Relaxed point defects in WB2Ni (Cmcm)

Each is one defect in a periodic cell, named by the atoms that it adds and removes. Nearby atoms may have rearranged, and its site needn't be the most stable one. Unless it was free, the lattice is the bulk crystal's, which may come from another functional.

One interstitial H atom (B32HNi16W16, net moment 0.7 μB), relaxed in r2SCAN with the lattice free:
65
Lattice="6.4743 0 0 9.7114 -14.0924 0 12.9485 -14.0924 -6.381" pbc="T T T"
Ni 21.044 -24.699 -5.589
Ni 24.282 -24.699 -5.589
B 19.426 -23.391 -5.587
B 22.663 -23.393 -5.588
B 19.426 -21.61 -5.588
B 22.663 -21.615 -5.591
W 17.808 -19.909 -5.586
W 21.044 -19.909 -5.586
Ni 16.189 -17.709 -5.601
Ni 19.426 -17.686 -5.593
B 14.543 -16.321 -5.613
B 17.835 -16.321 -5.613
B 14.565 -14.542 -5.591
B 17.812 -14.542 -5.591
W 12.952 -12.844 -5.593
W 16.189 -12.841 -5.597
W 17.811 -22.395 -3.993
W 21.041 -22.395 -3.993
B 19.426 -20.687 -3.993
B 22.663 -20.719 -3.993
B 16.189 -18.974 -3.993
B 19.426 -18.905 -3.993
Ni 14.551 -17.536 -3.993
Ni 17.827 -17.536 -3.993
H 16.189 -17.178 -3.993
W 12.952 -15.323 -3.993
W 16.189 -15.276 -3.993
B 14.563 -13.617 -3.993
B 17.815 -13.617 -3.993
B 11.335 -11.841 -3.993
B 14.568 -11.841 -3.993
Ni 9.715 -10.541 -3.993
Ni 12.952 -10.536 -3.993
Ni 16.189 -17.709 -2.386
Ni 19.426 -17.686 -2.393
B 14.543 -16.321 -2.373
B 17.835 -16.321 -2.373
B 11.338 -14.542 -2.395
B 14.565 -14.542 -2.395
W 12.952 -12.844 -2.394
W 16.189 -12.841 -2.389
Ni 11.333 -10.606 -2.398
Ni 14.57 -10.606 -2.398
B 9.715 -9.299 -2.399
B 12.952 -9.301 -2.398
B 6.477 -7.522 -2.396
B 9.715 -7.518 -2.399
W 8.097 -5.817 -2.4
W 11.332 -5.817 -2.4
W 12.952 -15.33 -0.801
W 16.189 -15.33 -0.805
B 11.333 -13.624 -0.803
B 14.57 -13.624 -0.803
B 11.333 -11.842 -0.803
B 14.57 -11.842 -0.803
Ni 9.715 -10.532 -0.803
Ni 12.952 -10.532 -0.803
W 8.096 -8.296 -0.803
W 11.333 -8.296 -0.803
B 6.477 -6.599 -0.804
B 9.715 -6.599 -0.802
B 6.477 -4.822 -0.79
B 9.715 -4.822 -0.816
Ni 4.859 -3.47 -0.803
Ni 8.096 -3.47 -0.803
